Relaxed point defects in BaSrTi2O6 (I4mm)

Each is one defect in a periodic cell, named by the atoms that it adds and removes. Nearby atoms may have rearranged, and its site needn't be the most stable one. Unless it was free, the lattice is the bulk crystal's, which may come from another functional.

O in place of one Ba atom (Ba5O37Sr6Ti12, charge +1, atomic moments summing to 0.9 μB), loosely relaxed in r2SCAN:
60
Lattice="2.7871 -8.3613 -4.0101 8.3613 -2.7871 4.0101 -2.7871 -8.3613 4.0101" pbc="T T T"
Ti 2.803 -11.062 -2.079
O 4.152 -9.768 -1.87
O 1.359 -9.734 -1.946
O 4.114 -6.975 -1.864
Ti 5.583 -8.373 -1.779
Sr 2.825 -8.377 -0.056
Sr 2.801 -13.834 0.017
Ba -0.001 -11.164 0.003
Ba 5.558 -11.16 0.044
O 8.291 -11.076 0.04
Sr 8.438 -8.413 0.018
Ba 5.581 -5.559 0.034
Ba 0.005 -5.533 0.021
O 0.014 -13.935 0.057
O 5.597 -13.938 0.084
O 2.732 -11.116 0.119
O 0.005 -8.392 0.056
O 5.596 -8.36 0.052
O 2.757 -5.572 0.096
Sr 2.868 -2.906 0.069
Ti 0.142 -8.233 1.842
O 4.058 -15.314 1.948
Ti 8.449 -11.129 1.882
O 4.106 -18.073 1.975
Ti 0.045 -14.032 1.962
Ti 5.635 -13.916 1.961
O 6.962 -12.555 2.028
Ti 2.773 -11.185 2.003
O 4.178 -6.956 2.045
O 6.971 -6.987 2.029
Ti 8.255 -5.677 2.032
Ti 2.852 -5.518 1.992
O 6.863 -15.353 2.136
O 9.68 -15.325 2.068
O 1.379 -12.56 2.071
O 4.158 -12.509 2.058
O -1.382 -12.415 2.078
O 6.903 -9.774 2.097
O 4.126 -9.723 2.053
O 9.677 -9.683 2.067
Ti 5.526 -8.418 2.149
O 1.382 -6.96 2.137
O 1.352 -4.189 2.094
O 4.147 -4.168 2.059
O 6.893 -4.21 2.1
O 1.258 -9.745 2.15
O -1.508 -9.516 2.4
O -1.619 -8.996 3.697
Sr 5.544 -11.138 3.981
O -0.403 -8.381 3.979
O 5.527 -8.321 4.043
O 2.802 -11.154 4.091
Ba 2.796 -8.363 4.084
O 8.303 -5.629 4.092
Sr 5.603 -5.55 4.065
O 5.592 -13.786 4.163
Ti 2.921 -11.155 6.041
O 4.162 -9.745 6.036
O 6.994 -9.705 5.958
Ti 5.637 -8.425 6.123
